Relaxed structures from a DFT study of Sc on Ga's site in GaAlAs2 (P-4m2)

They can include metastable forms and reference structures, such as a clean host or a free molecule. Learned potentials proposed many of the starting structures, and made any amorphous part.

A periodic cell (Al12As24Ga11Sc), relaxed in r2SCAN:
48
Lattice="-4.0142 -8.0284 -5.6691 4.0142 -8.0284 5.6691 -8.0284 4.0142 5.6691" pbc="T T T"
Sc -4.012 -8.017 -5.636
Al -1.994 -10.061 -2.81
Al -6.035 -5.994 -2.809
Al -1.987 -5.978 -2.806
As -2.007 -12.068 -1.419
As -6.012 -8.028 -1.434
As -1.998 -8.018 -1.449
As -6.015 -3.995 -1.401
As -1.994 -3.979 -1.404
Ga -3.996 -8.021 -0.021
Ga -8.008 -4.01 0.017
Ga -4.002 -4.009 0.007
As -3.997 -10.024 1.392
As -0.013 -10.025 1.392
As -8.031 -6.031 1.421
As -4.013 -6.024 1.412
As -0.012 -6.032 1.399
As -8.031 -1.996 1.425
As -4.011 -2.004 1.425
As 0.007 -13.93 1.505
As 0 -2.113 1.497
Al -5.997 -10.032 2.8
Al -2.007 -10.039 2.827
Al 1.984 -10.043 2.803
Al -6.019 -6.024 2.828
Al -2.011 -6.023 2.829
Al -6.019 -2.006 2.831
Al -2.022 -2.036 2.865
As -5.938 -12.044 4.179
As -6.026 -8.037 4.228
As -2.032 -8.034 4.231
As 1.926 -8.034 4.179
As -6.022 -4.017 4.236
As -6.01 0.002 4.235
As -2.032 -4.037 4.265
Ga -8.032 -8.009 5.651
Ga -4.027 -8.029 5.658
Ga -0.029 -8.041 5.65
Ga -8.03 -4.01 5.653
Ga -4.031 -4.031 5.683
Ga -0.006 -4.017 5.662
Ga -8.014 -0.018 5.658
Ga -4.005 -0.005 5.661
As -4.019 -6.038 7.095
As 0.015 -6.036 7.066
As -4.015 -2.011 7.084
Al -1.983 -6.032 8.475
Al -6.039 -2.005 8.474

A periodic cell (Al12As24Ga11Sc, charge -2), relaxed in r2SCAN:
48
Lattice="-4.0142 -8.0284 -5.6691 4.0142 -8.0284 5.6691 -8.0284 4.0142 5.6691" pbc="T T T"
Al -2.016 -10.045 -2.795
Al -6.005 -6.009 -2.804
Al -2.005 -5.974 -2.787
As -1.979 -12.062 -1.43
As -6.012 -8.014 -1.402
As -2.011 -8.008 -1.43
As -5.978 -3.983 -1.416
As -1.955 -3.964 -1.416
Ga 0.026 -12.068 0.049
Ga -3.989 -12.038 0
Ga -8.005 -8.025 0.038
Ga -3.999 -7.998 0.017
Ga -0.036 -8.019 0.012
Ga -7.977 -3.989 0.011
Ga -3.961 -3.994 0.016
As -4 -10.008 1.386
As -0.036 -10.022 1.374
As -8.043 -6.005 1.432
As -4.027 -6.006 1.428
As -0.043 -6.019 1.376
As -8.038 -1.999 1.448
As -4.016 -1.996 1.442
As 0.008 -14.022 1.509
As -0.002 -2.009 1.503
Al -5.988 -9.999 2.805
Al -2.008 -10.004 2.834
Al 1.953 -10.04 2.796
Al -6.034 -6.027 2.848
Al -2.015 -6.035 2.84
Al 1.946 -6.002 2.797
Al -6.023 -1.981 2.855
Al -1.998 -1.994 2.867
As -5.877 -12.025 4.143
As 1.826 -8.026 4.125
As -6.017 -8.027 4.244
As -2.019 -4.022 4.249
As -5.993 0.02 4.25
As -2.044 -8.023 4.268
As -6.044 -4.006 4.252
Ga -4.025 -8.017 5.709
Ga -0.041 -8.031 5.698
Ga -4.024 -4.018 5.679
Ga -7.974 0.045 5.723
As -4.027 -6.003 7.111
As 0.02 -6.025 7.08
As -4.028 -2.015 7.104
Al -1.973 -6.03 8.487
Sc -4.041 -4 11.25

A periodic cell (Al12As24Ga11Sc, charge -1, atomic moments summing to 0.5 μB), relaxed in r2SCAN:
48
Lattice="-4.0142 -8.0284 -5.6691 4.0142 -8.0284 5.6691 -8.0284 4.0142 5.6691" pbc="T T T"
Al -2.013 -10.057 -2.814
Al -6.015 -6.003 -2.819
Al -2.003 -5.982 -2.813
As -2.006 -8.018 -1.452
As -1.998 -12.07 -1.437
As -6.022 -8.027 -1.433
As -5.992 -3.995 -1.415
As -1.976 -3.981 -1.424
Ga -0.002 -12.049 0.008
Ga -8.022 -8.029 -0.001
Ga -4.004 -8.02 -0.023
Ga -0.023 -8.032 -0.011
Ga -7.99 -4.01 -0.003
Ga -3.98 -4.002 0.001
As -4.003 -10.026 1.374
As -0.03 -10.032 1.372
As -8.039 -6.023 1.419
As -4.021 -6.023 1.405
As -0.034 -6.034 1.372
As -8.037 -2.006 1.422
As -4.016 -2.003 1.426
As 0.005 -13.971 1.497
As -0.002 -2.076 1.492
Al -5.995 -10.026 2.793
Al -2.013 -10.032 2.819
Al 1.963 -10.05 2.786
Al -6.028 -6.026 2.825
Al -2.017 -6.031 2.824
Al 1.958 -6.015 2.786
Al -6.026 -2.002 2.833
Al -2.005 -2.025 2.853
As -5.896 -12.04 4.146
As 1.846 -8.036 4.12
As -6.038 -8.035 4.219
As -2.054 -8.035 4.235
As -6.037 -4.017 4.237
As -6.014 0.004 4.232
As -2.031 -4.035 4.251
Ga -4.044 -8.034 5.663
Ga -0.048 -8.042 5.656
Ga -4.031 -4.029 5.674
Ga 0.005 -4.028 5.652
Ga -8.007 0.004 5.685
As -4.026 -6.032 7.089
As 0.016 -6.041 7.066
As -4.026 -2.013 7.084
Al -1.981 -6.034 8.472
Sc -4.043 -4.007 11.287

A periodic cell (Al24As48Ga23Sc, charge -1, atomic moments summing to 0.5 μB), relaxed in r2SCAN:
96
Lattice="8.0284 0 -11.3381 4.0142 12.0426 -5.6691 8.0284 4.0142 11.3381" pbc="T T T"
Al 10.024 10.011 -14.144
As 10.035 12.048 -12.765
As 14.045 12.04 -12.775
As 10.026 8.015 -12.742
Ga 12.047 8.017 -11.332
Ga 12.043 12.032 -11.344
As 12.045 6.014 -9.909
As 8.029 6.064 -9.908
As 8.045 10.047 -9.93
As 12.051 10.037 -9.912
As 16.04 14.045 -9.934
As 8.033 2.127 -9.847
Al 6.01 2.033 -8.482
Al 10.054 2.033 -8.48
Al 10.044 6.024 -8.503
Al 6.042 10.031 -8.529
Al 10.047 10.041 -8.509
Al 14.054 10.04 -8.504
As 6.141 12.048 -7.168
As 6.006 4.034 -7.078
As 10.052 4.035 -7.069
As 6.016 8.036 -7.095
As 10.03 8.04 -7.1
As 14.047 8.038 -7.095
As 14.064 12.046 -7.086
As 10.077 12.051 -7.096
Ga 8.025 4.003 -5.669
Ga 12.053 4.035 -5.659
Ga 4.014 7.992 -5.67
Ga 8.025 8.024 -5.675
Ga 12.033 8.056 -5.693
Ga 8.082 12.026 -5.67
Ga 16.071 12.03 -5.668
Ga 12.065 12.061 -5.669
As 4.028 2.023 -4.26
As 12.027 6.062 -4.261
As 8.029 2.001 -4.244
As 4.013 6.004 -4.239
As 8.028 6.024 -4.248
As 4.018 9.931 -4.171
As 8.032 10.027 -4.234
As 16.061 10.03 -4.243
As 12.047 10.052 -4.249
As 16.063 14.04 -4.235
As 12.045 14.067 -4.239
Al 2.024 2.017 -2.855
Al 14.031 6.037 -2.858
Al 6.03 2.014 -2.834
Al 10.027 2.005 -2.833
Al 6.029 6.021 -2.834
Al 10.025 6.03 -2.832
Al 6.04 10.002 -2.809
Al 10.037 10.03 -2.834
Al 14.056 10.037 -2.837
Al 18.06 10.034 -2.831
Al 14.059 14.049 -2.834
As 13.927 4.021 -1.508
As 1.996 4.017 -1.42
As 6.007 4.021 -1.418
As 9.997 4.021 -1.425
As 6.043 8.012 -1.394
As 10.041 8.034 -1.411
As 14.053 8.036 -1.425
As 10.031 12.04 -1.425
As 14.05 12.046 -1.424
Ga 4 4 0
Ga 8.007 4.026 -0.003
Ga 11.995 4 0
Ga 8.043 8.027 0.017
Ga 12.051 8.015 0.004
Ga 16.051 8.091 0
Ga 8.016 12.044 -0.022
Ga 12.04 12.031 -0.003
Ga 16.054 12.063 -0.006
As 4.016 2.004 1.43
As 8.03 6.023 1.439
As 12.045 6.018 1.432
As 8.035 10.049 1.422
As 12.044 10.032 1.427
As 12.045 14.045 1.429
Al 6.018 2.006 2.838
Al 6.015 6.02 2.843
Al 10.046 6.018 2.839
Al 10.043 10.037 2.835
Al 14.046 10.04 2.836
Al 10.017 14.039 2.806
As 10.038 4.016 4.248
As 10.035 8.033 4.244
As 10.044 12.047 4.244
As 6.027 4.016 4.254
Ga 8.034 4.005 5.675
Ga 12.044 4.025 5.661
Ga 8.026 8.012 5.666
Ga 12.037 8.035 5.663
As 8.029 6.019 7.103
Sc 8.026 4.022 11.313

A periodic cell (Al24As48Ga23Sc), relaxed in r2SCAN:
96
Lattice="8.0284 0 -11.3381 4.0142 12.0426 -5.6691 8.0284 4.0142 11.3381" pbc="T T T"
Al 10.027 10.013 -14.141
As 10.038 12.048 -12.763
As 14.044 12.04 -12.772
As 10.03 8.009 -12.743
Sc 8.029 0.004 -11.331
Ga 8.028 8.032 -11.336
Ga 12.045 8.028 -11.329
Ga 8.032 12.041 -11.341
Ga 12.044 12.046 -11.341
As 8.03 6.047 -9.904
As 12.047 6.019 -9.911
As 8.045 10.033 -9.929
As 12.05 10.041 -9.916
As 16.041 14.036 -9.935
As 8.034 2.126 -9.834
Al 6.013 2.038 -8.475
Al 10.053 2.036 -8.473
Al 10.042 6.032 -8.498
Al 6.044 10.029 -8.526
Al 10.043 10.042 -8.506
Al 14.057 10.04 -8.504
Al 14.05 14.049 -8.499
As 6.135 12.046 -7.161
As 6.017 4.04 -7.073
As 10.05 4.038 -7.067
As 6.025 8.033 -7.091
As 10.027 8.042 -7.092
As 14.052 8.036 -7.09
As 10.067 12.047 -7.088
As 14.065 12.043 -7.087
Ga 4.014 4.016 -5.668
Ga 8.03 4.017 -5.659
Ga 12.054 4.025 -5.653
Ga 4.021 7.992 -5.665
Ga 8.027 8.035 -5.665
Ga 12.036 8.045 -5.684
Ga 8.075 12.044 -5.664
Ga 12.064 12.049 -5.665
Ga 16.069 12.044 -5.668
As 4.034 2.012 -4.264
As 12.028 6.048 -4.261
As 8.032 2.006 -4.245
As 4.015 6.003 -4.24
As 8.028 6.028 -4.244
As 4.016 9.926 -4.166
As 8.035 10.038 -4.239
As 12.047 10.041 -4.249
As 16.057 10.038 -4.247
As 16.062 14.048 -4.242
As 12.044 14.054 -4.243
Al 2.034 2.019 -2.859
Al 14.026 6.038 -2.857
Al 6.027 2.013 -2.83
Al 2.006 6.016 -2.833
Al 6.024 6.018 -2.827
Al 10.033 6.033 -2.829
Al 6.037 10.007 -2.808
Al 10.043 10.034 -2.831
Al 14.05 10.038 -2.833
Al 14.052 14.052 -2.833
As 13.941 4.018 -1.494
As 2 4.012 -1.418
As 6.009 4.015 -1.412
As 10.007 4.02 -1.424
As 6.036 8.011 -1.396
As 10.039 8.034 -1.409
As 14.049 8.032 -1.42
As 10.037 12.041 -1.421
As 14.05 12.045 -1.42
Ga 4.003 4.012 0.006
Ga 8.013 4.016 0.002
Ga 12 4.011 0
Ga 8.038 8.021 0.021
Ga 12.046 8.028 0.007
Ga 16.051 8.076 0.006
Ga 8.018 12.038 -0.017
Ga 12.041 12.046 0.002
As 4.02 2.008 1.43
As 8.033 6.015 1.435
As 12.046 6.018 1.425
As 8.033 10.04 1.42
As 12.039 10.038 1.422
As 12.041 14.052 1.428
Al 6.026 2.01 2.843
Al 6.024 6.025 2.843
Al 10.042 6.022 2.841
Al 10.035 10.04 2.838
Al 14.047 10.044 2.833
Al 10.011 14.04 2.812
As 10.039 4.015 4.249
As 10.046 12.046 4.25
As 6.027 4.019 4.255
As 10.034 8.032 4.25
Ga 8.034 4.016 5.673
Ga 8.027 8.028 5.674
As 8.029 6.021 7.098

A periodic cell (Al12As24Ga11Sc), relaxed in HSE06:
48
Lattice="-4.0142 -8.0284 -5.6691 4.0142 -8.0284 5.6691 -8.0284 4.0142 5.6691" pbc="T T T"
Sc -4.012 -8.022 -5.644
Al -6.034 -5.995 -2.806
Al -1.987 -5.983 -2.804
As -2.006 -12.065 -1.42
As -6.018 -8.029 -1.431
As -1.998 -8.021 -1.443
As -6.01 -3.995 -1.406
As -1.995 -3.985 -1.407
Ga -4.001 -8.018 -0.02
Ga -8 -4.006 0.012
Ga -4.001 -4.011 0.009
As -3.999 -10.024 1.387
As -0.013 -10.026 1.398
As -8.027 -6.025 1.418
As -4.013 -6.024 1.415
As -0.014 -6.03 1.398
As -8.03 -1.999 1.428
As -4.012 -2.004 1.422
As 0.007 -13.921 1.511
As 0.002 -2.124 1.511
Al -5.995 -10.026 2.798
Al -2.011 -10.037 2.825
Al -6.019 -6.024 2.828
Al -2.01 -6.024 2.829
Al -6.017 -2.007 2.832
Al -10.016 -6.046 2.86
Al -2.024 -2.035 2.865
As -5.916 -12.044 4.162
As -6.026 -8.035 4.231
As -2.035 -8.034 4.232
As 1.906 -8.033 4.162
As -6.024 -4.018 4.235
As -6.013 0 4.238
As -2.026 -4.036 4.262
Ga -8.033 -8.004 5.655
Ga -4.028 -8.032 5.663
Ga -0.035 -8.037 5.652
Ga -8.03 -4.013 5.658
Ga -4.029 -4.027 5.677
Ga -0.003 -4.021 5.665
Ga -8.018 -0.019 5.661
Ga -4.008 -0.005 5.667
As -4.019 -6.033 7.089
As 0.015 -6.037 7.072
As -4.014 -2.013 7.085
Al -6.042 -6.032 8.471
Al -1.985 -6.038 8.473
Al -6.041 -2 8.47

A periodic cell (Al12As24Ga11Sc, charge -1, net moment 1 μB), relaxed in HSE06:
48
Lattice="-4.0142 -8.0284 -5.6691 4.0142 -8.0284 5.6691 -8.0284 4.0142 5.6691" pbc="T T T"
Al -2.016 -10.063 -2.814
Al -6.009 -6.008 -2.827
Al -2.009 -5.98 -2.806
As -2.008 -8.022 -1.457
As -2.002 -12.073 -1.429
As -6.014 -8.025 -1.433
As -6.008 -3.999 -1.422
As -1.975 -3.976 -1.417
Ga -0.006 -12.057 0.011
Ga -8.015 -8.035 0.002
Ga -4 -8.012 -0.02
Ga -0.023 -8.027 -0.015
Ga -8.001 -3.999 -0.004
Ga -3.991 -4.008 -0.011
As -4.002 -10.021 1.378
As -0.028 -10.031 1.366
As -8.045 -6.019 1.412
As -4.024 -6.014 1.412
As -0.03 -6.029 1.374
As -8.044 -2 1.428
As -4.01 -2.017 1.426
As 0.011 -13.985 1.491
As 0.002 -2.067 1.487
Al -5.996 -10.025 2.796
Al -2.01 -10.03 2.82
Al 1.961 -10.049 2.79
Al -6.035 -6.03 2.824
Al -2.016 -6.035 2.825
Al 1.961 -6.017 2.791
Al -6.025 -1.998 2.83
Al -1.996 -2.02 2.85
As -5.902 -12.041 4.142
As 1.856 -8.037 4.12
As -6.037 -8.036 4.229
As -2.043 -8.036 4.243
As -6.039 -4.016 4.227
As -2.04 -4.035 4.244
As -6.01 0.004 4.239
Ga -4.039 -8.029 5.667
Ga -0.034 -8.048 5.659
Ga -4.038 -4.034 5.669
Ga -0.006 -4.021 5.65
Ga -8.007 0.012 5.688
As -4.027 -6.028 7.096
As 0.017 -6.038 7.062
As -4.024 -2.023 7.085
Al -1.98 -6.035 8.474
Sc -4.042 -4.011 11.28

A periodic cell (Al12As24Ga11Sc, charge -2), relaxed in HSE06:
48
Lattice="-4.0142 -8.0284 -5.6691 4.0142 -8.0284 5.6691 -8.0284 4.0142 5.6691" pbc="T T T"
Al -2.019 -10.048 -2.787
Al -6.003 -6.016 -2.812
Al -2.008 -5.969 -2.783
As -1.98 -12.068 -1.418
As -6.007 -8.013 -1.405
As -2.018 -8.006 -1.436
As -5.993 -3.986 -1.421
As -1.952 -3.959 -1.402
Ga 0.027 -12.068 0.048
Ga -4.002 -12.037 -0.005
Ga -7.995 -8.019 0.045
Ga -3.999 -7.997 0.019
Ga -0.038 -8.018 0.005
Ga -7.994 -3.987 0.003
Ga -3.971 -3.992 0.007
As -3.999 -10.012 1.391
As -0.031 -10.02 1.373
As -8.05 -5.994 1.436
As -4.025 -5.997 1.426
As -0.038 -6.021 1.378
As -8.045 -2.003 1.445
As -4.011 -2.008 1.449
As 0.012 -14.025 1.504
As 0.005 -2.005 1.497
Al -5.993 -9.995 2.807
Al -2.004 -10.001 2.837
Al 1.958 -10.039 2.803
Al -6.034 -6.029 2.844
Al -2.014 -6.038 2.841
Al 1.954 -6.004 2.801
Al -6.026 -1.977 2.852
Al -1.988 -1.988 2.865
As -5.895 -12.025 4.138
As 1.841 -8.025 4.129
As -6.014 -8.024 4.25
As -6.05 -4.005 4.24
As -2.032 -4.022 4.243
As -2.03 -8.023 4.273
As -5.984 0.017 4.26
Ga -4.018 -8.017 5.708
Ga -0.026 -8.04 5.704
Ga -4.035 -4.022 5.672
Ga -7.969 0.045 5.725
As -4.027 -6.002 7.111
As 0.018 -6.023 7.077
As -4.028 -2.021 7.099
Al -1.976 -6.035 8.49
Sc -4.04 -3.999 11.254

A periodic cell (Al12As24Ga11Sc), relaxed in DD-RSH-CAM:
48
Lattice="-4.0142 -8.0284 -5.6691 4.0142 -8.0284 5.6691 -8.0284 4.0142 5.6691" pbc="T T T"
Sc -4.012 -8.019 -5.632
Al -1.992 -10.061 -2.81
Al -6.034 -5.994 -2.809
Al -1.989 -5.979 -2.806
As -1.996 -8.019 -1.455
As -2.009 -12.069 -1.427
As -6.014 -8.029 -1.442
As -6.013 -3.996 -1.408
As -1.996 -3.98 -1.412
Ga -3.997 -8.017 -0.023
Ga -8.009 -4.007 0.014
Ga -4.002 -4.011 0.011
As -3.997 -10.021 1.395
As -0.013 -10.027 1.403
As -8.031 -6.028 1.425
As -4.013 -6.025 1.422
As -0.012 -6.029 1.403
As -8.031 -1.998 1.435
As -4.011 -2.001 1.429
As 0.006 -13.927 1.509
As 0 -2.115 1.507
Al -5.995 -10.032 2.8
Al -2.009 -10.039 2.826
Al -6.021 -6.025 2.828
Al -2.009 -6.023 2.829
Al -6.017 -2.006 2.831
Al -2.023 -2.037 2.865
As -5.94 -12.045 4.171
As -6.024 -8.037 4.221
As -2.034 -8.034 4.223
As 1.929 -8.035 4.172
As -6.024 -4.017 4.227
As -6.008 0.002 4.228
As -2.03 -4.038 4.259
Ga -8.033 -8.006 5.648
Ga -0.03 -8.038 5.648
Ga -4.027 -8.031 5.662
Ga -8.029 -4.012 5.656
Ga -4.032 -4.028 5.68
Ga -0.005 -4.019 5.666
Ga -8.015 -0.015 5.655
Ga -4.004 -0.007 5.665
As -4.019 -6.035 7.099
As 0.015 -6.038 7.076
As -4.014 -2.013 7.094
Al -6.042 -6.029 8.472
Al -1.985 -6.033 8.475
Al -6.041 -2.006 8.473

A periodic cell (Al12As24Ga11Sc, charge -1, net moment 1 μB), relaxed in DD-RSH-CAM:
48
Lattice="-4.0142 -8.0284 -5.6691 4.0142 -8.0284 5.6691 -8.0284 4.0142 5.6691" pbc="T T T"
Al -2.014 -10.061 -2.813
Al -6.013 -6.014 -2.828
Al -2.005 -5.982 -2.805
As -2.013 -8.022 -1.46
As -2.003 -12.074 -1.434
As -6.008 -8.025 -1.435
As -6.018 -4 -1.432
As -1.979 -3.975 -1.421
Ga -0.003 -12.059 0.005
Ga -8.01 -8.034 0.003
Ga -3.999 -8.014 -0.012
Ga -0.024 -8.026 -0.018
Ga -8.009 -4.001 -0.002
Ga -3.999 -4.007 -0.014
As -4.003 -10.026 1.388
As -0.027 -10.032 1.369
As -8.045 -6.019 1.419
As -4.025 -6.011 1.414
As -0.031 -6.028 1.382
As -8.044 -2 1.429
As -4.011 -2.022 1.433
As 0.011 -13.991 1.493
As 0.001 -2.063 1.487
Al -6.002 -10.022 2.795
Al -2.009 -10.028 2.82
Al 1.963 -10.047 2.791
Al -6.033 -6.031 2.824
Al -2.019 -6.038 2.826
Al 1.966 -6.017 2.79
Al -6.027 -1.998 2.83
Al -1.998 -2.014 2.851
As -5.917 -12.04 4.14
As 1.872 -8.034 4.125
As -6.031 -8.036 4.225
As -2.031 -8.036 4.24
As -6.04 -4.017 4.22
As -2.043 -4.035 4.233
As -6.006 0.004 4.234
Ga -0.011 -4.019 5.648
Ga -0.025 -8.05 5.667
Ga -4.031 -8.026 5.667
Ga -4.039 -4.036 5.665
Ga -8.004 0.011 5.682
As -4.027 -6.027 7.101
As 0.015 -6.033 7.064
As -4.026 -2.025 7.083
Al -1.982 -6.037 8.474
Sc -4.038 -4.01 11.287

A periodic cell (Al12As24Ga11Sc, charge -2), relaxed in DD-RSH-CAM:
48
Lattice="-4.0142 -8.0284 -5.6691 4.0142 -8.0284 5.6691 -8.0284 4.0142 5.6691" pbc="T T T"
Al -2.017 -10.048 -2.786
Al -6.006 -6.017 -2.81
Al -2.005 -5.969 -2.782
As -1.98 -12.069 -1.421
As -6.004 -8.013 -1.41
As -2.021 -8.007 -1.443
As -6.002 -3.986 -1.427
As -1.954 -3.958 -1.405
Ga 0.028 -12.069 0.043
Ga -4.006 -12.036 -0.006
Ga -7.993 -8.017 0.044
Ga -3.999 -7.998 0.021
Ga -0.039 -8.017 0.002
Ga -8.001 -3.989 0.006
Ga -3.977 -3.991 0.005
As -4 -10.015 1.4
As -0.029 -10.021 1.376
As -8.049 -5.994 1.443
As -4.025 -5.994 1.428
As -0.037 -6.021 1.386
As -8.045 -2.003 1.447
As 0.013 -14.026 1.506
As -4.01 -2.011 1.456
As 0.005 -2.005 1.499
Al -5.998 -9.993 2.808
Al -2.003 -10 2.838
Al 1.96 -10.038 2.805
Al -6.032 -6.028 2.845
Al -2.016 -6.039 2.842
Al 1.959 -6.003 2.802
Al -6.027 -1.977 2.853
Al -1.989 -1.988 2.868
As -5.903 -12.024 4.134
As 1.853 -8.023 4.13
As -6.013 -8.024 4.246
As -6.05 -4.005 4.232
As -2.034 -4.023 4.237
As -2.024 -8.023 4.268
As -5.984 0.017 4.255
Ga -4.014 -8.016 5.707
Ga -0.022 -8.042 5.706
Ga -4.039 -4.024 5.67
Ga -7.969 0.043 5.721
As -4.026 -6.002 7.116
As 0.018 -6.02 7.08
As -4.028 -2.021 7.098
Al -1.977 -6.037 8.491
Sc -4.035 -3.998 11.253
